Relaxed point defects in HfIn2Te4 (P-3m1)

Each is one defect in a periodic cell, named by the atoms that it adds and removes. Nearby atoms may have rearranged, and its site needn't be the most stable one. Unless it was free, the lattice is the bulk crystal's, which may come from another functional.

One In vacancy (Hf7In13Te28, charge -1), loosely relaxed in r2SCAN+rVV10:
48
Lattice="8.3276 7.2119 0 -2.0819 10.8179 0 0 0 15.6635" pbc="T T T"
Hf 2.083 3.582 0.021
Hf 0.001 7.213 0.043
Hf 4.183 7.197 0.036
Hf -2.071 10.803 0.034
Hf 2.083 10.804 0.036
Hf 6.264 10.785 0.024
Hf 4.177 14.417 0.043
Te 0.005 2.379 1.714
Te 2.088 5.994 1.674
Te 6.265 6.005 1.72
Te -0.011 9.608 1.722
Te 4.179 9.587 1.694
Te 2.058 13.207 1.696
Te 6.258 13.218 1.698
Te 4.147 12.024 4.774
Te -0.016 4.791 4.939
Te 4.183 4.821 4.956
Te 2.046 8.466 4.975
Te 6.449 8.277 5.643
Te -0.222 11.903 5.682
Te 6.26 15.897 5.673
In 6.151 10.93 6.431
In 4.123 14.287 6.44
In 2.118 3.742 6.496
In 0.08 7.107 6.506
In 4.033 7.204 6.484
In 2.234 10.863 6.483
In -0.002 0.014 7.855
In 4.007 7.186 9.24
In 2.214 10.848 9.239
In 6.16 10.94 9.195
In 4.125 14.307 9.203
In 2.123 3.764 9.258
In 0.088 7.119 9.271
Te -0.015 2.157 10.03
Te 6.468 6.144 10.023
Te -0.207 9.773 10.065
Te 4.206 9.582 10.744
Te 2.059 13.235 10.755
Te 6.256 13.255 10.764
Te 2.088 6.018 10.936
Te 0.005 4.781 14.029
Te 4.201 4.796 14.034
Te 2.088 8.415 14.042
Te 6.273 8.387 14.01
Te 0.003 11.992 14.008
Te 6.261 15.619 14.018
Te 4.177 12.003 14.056

One interstitial In atom (Hf7In15Te28, charge +1), relaxed in r2SCAN+rVV10:
50
Lattice="8.3276 7.2119 0 -2.0819 10.8179 0 0 0 15.6635" pbc="T T T"
Hf 0.01 0.032 0.195
Te -0.002 2.641 1.544
Te 2.067 6.003 1.535
Te 4.16 9.637 1.545
Te 2.068 13.207 1.542
Te 6.018 5.937 1.579
Te 0.211 9.507 1.564
Te 6.228 13.24 1.558
In -2.062 10.83 3.247
Te -0.023 4.848 4.937
Te 4.107 4.79 4.949
Te 2.124 8.412 4.929
Te 4.134 12.028 4.97
Te 6.258 8.4 5.177
Te -0.049 11.979 5.235
Te 6.223 15.655 5.175
In 2.021 3.711 6.496
In 4.092 7.13 6.503
In 0.111 7.208 6.466
In 2.174 10.724 6.51
In 6.249 10.933 6.479
In 4.035 14.391 6.488
In 8.29 7.189 6.795
In 0.033 7.207 9.238
In 6.266 10.816 9.244
In 2.076 3.604 9.261
In 4.183 7.171 9.277
In 2.104 10.76 9.275
In 4.151 14.421 9.252
In 6.247 17.998 9.522
Te 2.092 5.999 10.721
Te 4.222 9.586 10.703
Te 2.074 13.182 10.674
Te 6.263 13.234 10.665
Te 0.006 2.45 10.76
Te 6.205 5.939 10.802
Te 0.068 9.55 10.78
Te 0.004 4.802 13.866
Te 4.188 4.816 13.876
Te 2.071 8.418 13.861
Te 4.176 12.054 13.861
Te 6.319 8.391 13.985
Te -0.066 11.988 13.969
Te 6.249 15.724 14.012
Hf 2.152 3.634 15.501
Hf 0.003 7.126 15.493
Hf 4.123 7.265 15.516
Hf 6.187 10.823 15.537
Hf 2.096 10.853 15.506
Hf 4.187 14.411 15.538

One interstitial Hf atom (Hf8In14Te28, charge +2), loosely relaxed in r2SCAN+rVV10:
50
Lattice="8.3276 7.2119 0 -2.0819 10.8179 0 0 0 15.6635" pbc="T T T"
Hf 4.065 7.331 0.035
Hf 6.108 10.827 0.024
Hf 2.082 10.883 0.038
Hf 4.206 14.36 0.041
Te -0.016 2.452 1.719
Te 2.04 5.998 1.69
Te 6.159 6.036 1.692
Te 0.06 9.626 1.707
Te 4.157 9.649 1.739
Te 2.091 13.219 1.739
Te 6.227 13.199 1.731
Hf 8.32 7.221 3.112
Te -0.024 4.856 4.85
Te 4.109 4.765 4.872
Te 2.145 8.408 4.866
Te 4.161 12.023 4.943
Te 6.286 8.378 5.013
Te -0.062 11.974 5.005
Te 6.216 15.672 4.972
In 1.995 3.679 6.39
In 4.13 7.103 6.406
In 0.095 7.239 6.36
In 2.136 10.739 6.411
In 6.291 10.905 6.409
In 4.053 14.411 6.415
In 6.242 18.006 6.658
In 0.013 7.223 9.145
In 2.071 3.567 9.168
In 4.21 7.187 9.188
In 2.068 10.79 9.189
In 6.286 10.778 9.182
In 4.185 14.433 9.186
In -2.067 10.791 9.425
Te 2.095 5.99 10.583
Te 4.188 9.602 10.61
Te 2.094 13.209 10.601
Te 6.279 13.209 10.591
Te 0.024 2.434 10.721
Te 6.219 5.956 10.734
Te 0.065 9.55 10.72
Te 6.229 8.466 14.027
Te 0.009 12.073 14.013
Te 4.132 12.057 13.997
Te 0.006 4.739 14.068
Te 4.225 4.867 14.081
Te 2.035 8.457 14.058
Te 6.252 15.607 14.075
Hf -2.061 10.805 15.617
Hf 2.234 3.645 15.656
Hf -0.019 7.074 15.652

One interstitial Hf atom (Hf8In14Te28, charge +4), loosely relaxed in r2SCAN+rVV10:
50
Lattice="8.3276 7.2119 0 -2.0819 10.8179 0 0 0 15.6635" pbc="T T T"
Te 2.074 13.217 1.398
Te -0.024 2.428 1.606
Te 2.072 5.978 1.598
Te 6.267 6.013 1.611
Te 0.012 9.616 1.611
Te 4.146 9.585 1.614
Te 6.217 13.229 1.619
Hf 2.066 13.236 4.078
Te -0.023 4.827 4.872
Te 2.072 8.413 4.889
Te 6.222 8.394 4.932
Te 6.259 15.643 4.901
Te 4.173 4.941 5.037
Te -0.124 11.99 5.03
Te 4.23 11.977 5.08
In 0 7.212 6.422
In 1.965 3.726 6.532
In 2.017 10.679 6.547
In 4.295 14.498 6.544
In 8.039 7.026 6.616
In 4.115 7.565 6.62
In 6.562 10.654 6.589
In 0.017 7.197 9.195
In 2.093 3.595 9.301
In 2.088 10.804 9.318
In 4.174 14.415 9.307
In 4.169 7.204 9.38
In -2.07 10.796 9.382
In 6.268 10.801 9.355
Te 2.063 5.995 10.708
Te 0.033 9.558 10.715
Te 2.096 13.211 10.703
Te 6.281 13.232 10.688
Te 0.044 2.389 10.757
Te 6.245 5.973 10.769
Te 4.178 9.63 10.759
Te -0.079 4.848 13.901
Te 2.092 8.326 13.916
Te 6.25 8.419 13.943
Te 6.325 15.67 13.913
Te 4.172 4.78 13.962
Te 0.034 12.03 13.965
Te 4.13 12.042 13.969
Hf 1.895 3.693 15.507
Hf 2.087 10.606 15.513
Hf 4.332 14.542 15.51
Hf 0.04 0.072 15.606
Hf 4.222 7.157 15.598
Hf 6.155 10.81 15.599
Hf -0.013 7.192 15.66

One interstitial Te atom (Hf7In14Te29, charge +2), loosely relaxed in r2SCAN+rVV10:
50
Lattice="8.3276 7.2119 0 -2.0819 10.8179 0 0 0 15.6635" pbc="T T T"
Te 2.159 13.303 1.15
Te 2.123 6.047 1.543
Te 0.095 9.7 1.517
Te 4.172 9.667 1.494
Te 0.028 2.487 1.568
Te 6.323 6.06 1.551
Te 6.268 13.276 1.571
Te 2.272 12.167 3.713
Te -0.009 4.821 4.952
Te 4.108 4.824 4.985
Te 6.162 8.346 4.951
Te 2.021 8.455 5.03
Te 6.181 15.592 4.961
Te -0.196 11.984 5.388
Te 4.185 12.006 5.772
In 2.054 3.738 6.547
In -0.069 7.209 6.459
In 4.081 7.202 6.496
In 6.551 10.582 6.546
In 8.04 7.036 6.617
In 4.094 14.723 6.634
In 1.87 10.585 6.831
In -0.008 7.236 9.229
In 2.062 3.644 9.295
In 4.144 7.211 9.274
In 6.249 10.783 9.295
In 8.227 7.163 9.398
In 4.128 14.52 9.373
In 2.007 10.781 9.538
Te 6.239 13.214 10.648
Te 0.024 2.398 10.741
Te 2.052 6.041 10.72
Te -0.106 9.549 10.832
Te 4.199 9.597 10.765
Te 2.055 13.265 10.758
Te 6.145 6.038 10.888
Te -0.022 4.91 13.839
Te 2.153 8.365 13.845
Te 4.256 12.088 13.828
Te 4.225 4.816 13.928
Te 6.309 8.465 13.902
Te 0.021 12.111 13.872
Te 6.384 15.717 13.877
Hf 2.151 10.736 15.353
Hf 1.913 3.755 15.473
Hf 4.277 7.214 15.546
Hf 6.219 10.862 15.524
Hf 4.407 14.566 15.457
Hf 0.087 0.109 15.57
Hf 0.048 7.268 15.6

One interstitial Te atom (Hf7In14Te29, charge -1, atomic moments summing to 0.7 μB), loosely relaxed in r2SCAN+rVV10:
50
Lattice="8.3276 7.2119 0 -2.0819 10.8179 0 0 0 15.6635" pbc="T T T"
Hf 0.187 0.162 0.248
Hf 2.101 3.406 0.232
Hf 1.905 10.931 0.231
Te 6.231 13.333 1.268
Te 2.577 13.549 1.44
Te -0.469 2.716 1.502
Te 2.074 6.01 1.489
Te 6.245 6.039 1.487
Te -0.093 9.066 1.505
Te 4.125 9.672 1.552
Te 0.12 11.961 2.187
Te -0.015 4.785 4.944
Te 4.117 4.77 4.987
Te 2.065 8.414 4.958
Te 6.232 8.373 4.988
Te 4.129 12.006 4.988
Te 6.188 15.623 4.969
Te -0.055 11.986 5.637
In -0.03 7.202 6.4
In 4.135 7.185 6.449
In 6.241 10.794 6.424
In 4.131 14.405 6.466
In 2.037 3.79 6.598
In 8.109 7.063 6.637
In 2.23 10.695 6.591
In 0.018 7.185 9.176
In 4.187 7.178 9.244
In 6.252 10.783 9.196
In 4.159 14.417 9.242
In 2.075 3.685 9.328
In 2.187 10.732 9.32
In 6.167 17.919 9.365
Te 6.269 13.194 10.646
Te 0.005 2.365 10.664
Te 0.04 9.568 10.67
Te 2.072 13.184 10.662
Te 6.179 5.928 10.816
Te 2.078 6.087 10.754
Te 4.277 9.556 10.759
Te 0.065 4.61 13.813
Te 3.95 12.12 13.803
Te 6.455 15.861 13.813
Te 4.048 4.866 13.891
Te 6.339 8.392 13.949
Te 2.145 8.575 13.922
Te -0.005 12.048 13.975
Hf 4.332 14.675 15.15
Hf 0.126 7.002 15.213
Hf 6.033 10.944 15.272
Hf 4.206 7.265 15.499

In in place of one Hf atom (Hf6In15Te28, charge +1), relaxed in r2SCAN+rVV10:
49
Lattice="8.3276 7.2119 0 -2.0819 10.8179 0 0 0 15.6635" pbc="T T T"
Hf 4.183 7.199 0.014
Hf 6.212 10.845 0.041
Hf 4.163 14.436 0.005
Te 2.059 6.016 1.642
Te 0.004 2.438 1.661
Te 6.138 5.952 1.703
Te 0.085 9.551 1.652
Te 4.159 9.626 1.672
Te 2.071 13.21 1.661
Te 6.232 13.238 1.665
Te -0.012 4.818 4.992
Te 4.145 4.819 4.986
Te 2.077 8.424 4.983
Te 6.232 8.422 4.984
Te -0.012 12.038 4.977
Te 4.158 12.031 4.97
Te 6.244 15.644 4.969
In -0.007 7.226 6.436
In 4.156 7.223 6.447
In 8.323 7.224 6.438
In 2.075 10.836 6.429
In 6.234 10.823 6.441
In 4.165 14.437 6.422
In 2.075 3.614 6.45
In 2.08 3.595 9.24
In 0.012 7.209 9.223
In 4.17 7.195 9.236
In -2.075 10.807 9.227
In 2.09 10.808 9.217
In 6.252 10.806 9.229
In 4.169 14.417 9.212
Te 0.002 2.388 10.695
Te 2.087 6.001 10.694
Te 6.258 5.994 10.686
Te 0.015 9.61 10.682
Te 4.169 9.607 10.682
Te 2.1 13.213 10.676
Te 6.257 13.215 10.67
Te 0.011 4.799 13.995
Te 4.176 4.829 13.999
Te 2.084 8.411 13.987
Te 6.159 8.486 14.006
Te 4.184 12.027 14.014
Te 0.105 12.089 13.953
Te 6.238 15.603 13.993
Hf 0.023 7.193 15.616
Hf 2.058 10.842 15.642
In 0 0.004 15.66
Hf 2.079 3.606 15.656

In in place of one Te atom (Hf7In15Te27, charge +1), loosely relaxed in r2SCAN+rVV10:
49
Lattice="8.3276 7.2119 0 -2.0819 10.8179 0 0 0 15.6635" pbc="T T T"
Hf 6.239 10.829 0.013
Te 2.039 6.021 1.583
Te 6.206 6.036 1.589
Te 0.024 9.643 1.574
Te 4.148 9.596 1.57
Te 2.089 13.183 1.587
Te 6.255 13.237 1.617
Te 0.002 2.403 1.658
Te 0.061 12.045 4.882
Te 6.258 15.67 4.931
Te 4.119 4.811 4.97
Te 2.069 8.429 5
Te 6.195 8.451 5.041
Te -0.054 4.776 5.122
Te 4.21 12.021 5.056
In 0.049 0.067 6.356
In 4.176 14.49 6.397
In 2.09 3.561 6.478
In 4.124 7.186 6.469
In -0.023 7.25 6.458
In 2.075 10.847 6.46
In 6.214 10.786 6.638
In 0.361 0.415 9.137
In 1.916 3.03 9.247
In 4.108 7.052 9.245
In -0.019 7.169 9.231
In 4.267 14.59 9.166
In 2.172 10.852 9.251
In 6.274 10.597 9.477
Te 1.969 5.645 10.546
Te 6.51 6.294 10.532
Te 0.057 9.612 10.657
Te 6.192 13.224 10.671
Te 2.231 13.315 10.656
Te 4.014 9.418 10.77
In -0.228 2.579 11.579
Te -0.001 4.751 13.935
Te 4.16 4.798 13.938
Te 2.059 8.403 13.919
Te 6.296 8.452 13.937
Te 4.2 12.033 13.94
Te -0.061 12.067 13.898
Te 6.243 15.645 13.941
Hf 4.104 7.177 15.575
Hf -0.034 7.269 15.586
Hf -2.08 10.816 15.645
Hf 2.122 10.824 15.551
Hf 4.166 14.436 15.594
Hf 2.099 3.587 15.661

In in place of one Te atom (Hf7In15Te27, charge +3), relaxed in r2SCAN+rVV10:
49
Lattice="8.3276 7.2119 0 -2.0819 10.8179 0 0 0 15.6635" pbc="T T T"
Hf 2.051 3.616 0.03
Hf 8.262 7.226 0.033
Hf 6.195 10.871 0.058
Te 1.989 6.044 1.63
Te 6.145 6.044 1.634
Te 4.119 9.606 1.629
Te -0.028 9.671 1.64
Te 2.032 13.217 1.644
Te -0.049 2.426 1.687
Te 6.214 13.285 1.654
Te 0.069 4.835 4.91
Te 6.266 8.33 4.917
Te 0.092 11.956 4.911
Te 4.21 4.769 4.991
Te 2.14 8.403 4.965
Te 4.214 12.01 5.001
Te 6.288 15.617 4.964
In 2.096 3.535 6.33
In 6.354 10.748 6.264
In 0.056 7.225 6.414
In 4.187 7.172 6.436
In -2.012 10.833 6.358
In 4.237 14.415 6.44
In 2.153 10.78 6.464
In 1.842 3.284 9.136
In 6.202 10.757 9.076
In 0.185 0.366 9.162
In 4.186 7.036 9.208
In -0.006 7.222 9.19
In 4.259 14.468 9.216
In 2.202 10.818 9.25
Te 2.006 5.788 10.571
Te 6.474 6.142 10.611
Te 0.025 9.682 10.649
Te 2.06 13.292 10.621
Te 4.265 9.462 10.684
Te 6.303 13.096 10.67
In -0.063 2.454 11.939
Te -0.049 4.807 14
Te 4.102 4.815 13.968
Te 2.028 8.444 13.952
Te 6.233 8.467 14.005
Te -0.075 12.059 13.982
Te 4.139 12.05 13.98
Te 6.186 15.674 13.987
Hf 4.034 7.171 15.628
Hf -0.067 7.337 15.64
Hf 2.126 10.826 15.64
Hf 4.11 14.445 15.638

Hf in place of one In atom (Hf8In13Te28, charge +1), loosely relaxed in r2SCAN+rVV10:
49
Lattice="8.3276 7.2119 0 -2.0819 10.8179 0 0 0 15.6635" pbc="T T T"
Hf 0.002 0.002 -0.001
Te 2.077 13.218 1.65
Te 6.246 13.217 1.648
Te -0.004 2.412 1.657
Te 2.078 6.003 1.655
Te 6.237 6.001 1.66
Te 0.004 9.609 1.651
Te 4.163 9.622 1.657
Te 6.247 8.398 4.942
Te 0.004 12.039 4.912
Te 6.223 15.596 4.917
Te 4.107 4.776 4.969
Te -0.04 4.853 4.953
Te 2.122 8.433 4.971
Te 4.152 12.047 5.008
Hf -2.055 10.794 6.156
In 2 3.662 6.49
In 4.138 7.143 6.491
In 0.058 7.235 6.48
In 2.096 10.794 6.499
In 6.253 10.866 6.488
In 4.094 14.438 6.508
In -2.07 10.799 9.097
In 2.043 3.579 9.268
In 0.009 7.248 9.262
In 4.201 7.184 9.266
In 2.048 10.803 9.273
In 6.268 10.778 9.26
In 4.177 14.457 9.278
Te -0.001 2.333 10.701
Te 2.092 6 10.681
Te 6.304 6.035 10.711
Te -0.033 9.63 10.716
Te 4.162 9.604 10.682
Te 2.088 13.223 10.68
Te 6.265 13.202 10.671
Te 0.007 4.801 13.99
Te 4.176 4.814 13.999
Te 2.092 8.41 13.996
Te 6.254 8.41 14.006
Te 0.008 12.018 14.003
Te 4.176 12.025 13.994
Te 6.252 15.629 14.007
Hf 0.009 7.206 15.647
Hf 2.086 3.61 15.654
Hf 4.163 7.213 15.662
Hf 2.091 10.818 15.65
Hf 6.244 10.815 15.654
Hf 4.167 14.421 15.657

Hf in place of one In atom (Hf8In13Te28, charge +3), loosely relaxed in r2SCAN+rVV10:
49
Lattice="8.3276 7.2119 0 -2.0819 10.8179 0 0 0 15.6635" pbc="T T T"
Hf 2.063 3.586 0.027
Hf -0.003 7.205 0.046
Hf 4.167 7.187 0.045
Hf -2.064 10.812 0.03
Hf 2.074 10.792 0.039
Hf 6.245 10.788 0.042
Hf 4.182 14.406 0.053
Te -0.005 2.382 1.72
Te 2.065 5.98 1.698
Te 6.274 5.998 1.709
Te -0.016 9.6 1.721
Te 4.158 9.589 1.709
Te 2.05 13.199 1.695
Te 6.254 13.21 1.725
Te 3.964 12.116 4.669
Te 4.356 4.997 4.771
Te 2.043 8.379 4.935
Te -0.039 4.677 5.122
Te -0.161 12.001 5.333
Te 6.339 8.362 5.447
Te 6.357 15.905 5.566
In 2.542 3.823 6.385
In 2.161 10.76 6.45
In 5.734 11.05 6.414
In 4.16 14.377 6.402
In 0.121 7.117 6.601
In 3.979 7.185 6.568
Hf -0.018 2.361 6.954
In 6.28 17.447 8.076
In 2.274 3.79 9.21
In 2.142 10.812 9.226
In 6.022 10.934 9.227
In 4.159 14.303 9.213
In 4.058 7.129 9.339
In 0.09 7.088 9.374
Te 0.008 2.168 9.793
Te 6.463 6.088 10.233
Te -0.18 9.718 10.272
Te 2.082 13.195 10.726
Te 4.139 9.557 10.754
Te 6.248 13.196 10.794
Te 2.095 5.943 10.964
Te -0.01 4.784 14.044
Te 2.084 8.394 14.04
Te 6.256 8.388 14.037
Te 0.005 11.998 14.016
Te 6.253 15.612 14.03
Te 4.191 4.785 14.058
Te 4.167 12.001 14.063

Hf in place of one In atom (Hf8In13Te28, charge -1), relaxed in r2SCAN+rVV10:
49
Lattice="8.3276 7.2119 0 -2.0819 10.8179 0 0 0 15.6635" pbc="T T T"
Te 0.089 2.399 1.591
Te 2.134 5.962 1.628
Te 6.306 5.978 1.637
Te 0.072 9.579 1.607
Te 4.242 9.597 1.65
Te 2.161 13.209 1.595
Te 6.299 13.172 1.62
Te -0.134 12.266 4.463
Te 6.115 15.575 4.818
Te 1.993 8.497 4.957
Te -0.283 4.934 5.074
Te 4.013 4.967 5.066
Te 6.358 8.367 5.281
Te 3.766 12.013 5.267
Hf -1.67 10.728 6.061
In 1.864 3.619 6.348
In -0.063 7.37 6.526
In 4.006 14.54 6.515
In 4.021 7.364 6.59
In 6.003 10.897 6.597
In 1.464 10.797 6.659
In -1.919 10.764 8.98
In 2.062 3.492 9.131
In 4.218 7.218 9.349
In 0.012 7.29 9.319
In 6.223 10.747 9.348
In 4.199 14.478 9.275
In 2.145 10.675 9.393
Te 0.043 2.301 10.638
Te 2.091 5.906 10.616
Te 2.099 13.233 10.642
Te 6.391 6.057 10.669
Te 6.262 13.203 10.701
Te -0.032 9.617 10.845
Te 4.235 9.545 10.918
Te 0.061 4.781 13.935
Te 4.266 4.802 13.951
Te 2.168 8.37 13.991
Te 6.321 8.387 13.992
Te 0.096 11.994 13.965
Te 4.234 12.01 13.953
Te 6.327 15.604 13.981
Hf 2.154 3.591 15.58
Hf 0.068 7.162 15.618
Hf -2.015 10.795 15.63
Hf 2.16 10.793 15.641
Hf 6.299 10.805 15.617
Hf 4.239 14.41 15.61
Hf 4.234 7.186 15.652

Hf in place of one In atom (Hf8In13Te28, charge -3), loosely relaxed in r2SCAN+rVV10:
49
Lattice="8.3276 7.2119 0 -2.0819 10.8179 0 0 0 15.6635" pbc="T T T"
Hf -0.042 7.21 0.017
Hf 4.142 7.193 0.016
Hf 2.061 10.748 0.015
Hf 6.226 10.787 0.039
Hf 2.049 3.614 0.071
Hf -2.067 10.782 0.086
Te 2.079 13.198 1.646
Te -0.045 2.384 1.731
Te 2.032 6.01 1.703
Te 6.222 5.988 1.684
Te -0.011 9.571 1.749
Te 4.129 9.562 1.706
Te 6.216 13.233 1.659
Te 4.323 5.105 4.636
Te 4.017 12.198 4.613
Te -0.388 4.826 4.98
Te -0.111 12.317 5.034
Te 2.023 8.526 5.051
Te 6.283 8.67 5.306
Te 6.256 16.223 5.819
In 2.054 11.084 6.346
In 4.092 14.498 6.265
In 2.329 4.344 6.427
In -0.047 7.199 6.487
In 4.147 7.29 6.466
Hf 0.127 2.515 6.821
In 5.611 11.213 6.769
In -2.026 10.846 8.43
In 4.201 14.112 9.031
In 2.314 10.744 9.101
In 4.121 6.845 9.203
In 0.12 6.934 9.225
In 1.825 2.978 9.299
In 6.751 10.326 9.395
Te 6.534 5.863 10.218
Te 0.008 9.566 10.207
Te 4.287 9.35 10.53
Te 6.285 12.965 10.596
Te 2.107 5.613 10.681
Te 2.168 13.074 10.675
Te 0.131 2.022 11.36
Te 4.144 4.803 14.016
Te 2.055 8.396 13.985
Te 4.159 11.981 14.042
Te 6.246 15.642 14
Te -0.011 4.794 14.057
Te 6.253 8.384 14.076
Te -0.042 12.007 14.098
Hf 4.142 14.43 15.661

Te in place of one In atom (Hf7In13Te29, charge +1), loosely relaxed in r2SCAN+rVV10:
49
Lattice="8.3276 7.2119 0 -2.0819 10.8179 0 0 0 15.6635" pbc="T T T"
Hf 0.01 7.13 0.034
Hf 4.183 7.141 0.033
Hf 2.058 10.753 0.013
Hf 4.167 14.356 0.045
Te -0.021 2.344 1.623
Te 2.08 5.942 1.682
Te 6.253 5.941 1.692
Te -0.026 9.547 1.672
Te 4.173 9.563 1.665
Te 2.018 13.144 1.687
Te 6.231 13.155 1.688
Te 6.162 8.566 4.599
Te -0.085 12.11 4.595
Te 4.128 4.903 4.931
Te -0.095 5.075 4.962
Te 2.06 8.525 4.968
Te 4.121 12.283 5.002
Te 6.238 16.198 5.503
In 1.978 3.568 6.193
In 6.185 10.816 6.212
In 1.887 11.021 6.242
In 4.289 7.351 6.294
In 4.098 14.632 6.536
In 0.051 7.402 6.556
Te 7.962 7.472 7.318
In 2.03 3.426 9.004
In 6.249 10.648 9.004
In 4.271 7.12 9.099
In 2.015 10.731 9.052
In 0.031 7.128 9.297
In 4.103 14.397 9.307
In 6.263 17.711 9.965
Te 2.168 5.825 10.507
Te 4.147 9.553 10.51
Te 1.989 13.084 10.59
Te 6.228 13.052 10.566
Te -0.023 2.405 10.678
Te 0.251 9.427 10.914
Te 6.028 5.84 10.984
Te -0.001 4.755 13.998
Te 2.095 8.327 14.05
Te 6.24 8.356 14.001
Te 0.013 11.957 14.002
Te 4.135 11.969 14.02
Te 6.244 15.541 14.032
Te 4.167 4.723 14.063
Hf 2.056 3.552 15.658
Hf 6.218 10.768 15.65
Hf 6.243 17.964 15.657

Te in place of one In atom (Hf7In13Te29, charge -1), relaxed in r2SCAN+rVV10:
49
Lattice="8.3276 7.2119 0 -2.0819 10.8179 0 0 0 15.6635" pbc="T T T"
Hf 0 7.17 0.024
Hf 4.167 7.179 0.017
Te -0.006 2.378 1.646
Te 6.238 5.958 1.626
Te -0.004 9.608 1.644
Te 4.173 9.613 1.627
Te 6.22 13.182 1.64
Te 2.085 5.974 1.672
Te 2.07 13.179 1.658
Te 6.164 8.421 4.586
Te 6.131 15.594 4.603
Te 2.005 8.471 4.931
Te 4.002 4.699 4.968
Te -0.086 4.833 4.973
Te 3.91 12.042 5.109
Te -0.549 11.706 5.506
In 4.219 7.251 6.172
In -0.223 7.374 6.249
In 6.128 10.653 6.227
In 4.234 14.583 6.302
In 1.905 3.548 6.47
In 1.918 10.729 6.597
Te 7.914 7.293 7.355
In 0.057 7.342 9.026
In 4.441 7.308 8.975
In 6.412 10.766 9.013
In 4.325 14.536 9.073
In 2.147 3.642 9.206
In 2.198 10.774 9.337
In -1.776 10.948 9.994
Te 2.257 6.164 10.407
Te 6.376 13.221 10.489
Te 4.392 9.612 10.627
Te 2.227 13.294 10.574
Te 6.279 6.003 10.752
Te 0.091 2.721 10.911
Te 0.295 9.444 10.952
Te 0.02 4.802 14.022
Te 4.159 4.777 14
Te 2.099 8.355 14.034
Te 6.261 8.382 13.999
Te 0.014 12.001 13.976
Te 4.163 11.989 13.955
Te 6.268 15.589 14.007
Hf 2.086 10.79 15.644
Hf 6.232 10.797 15.642
Hf 4.17 14.366 15.628
Hf 2.089 3.576 15.655
Hf 6.24 18.011 15.66
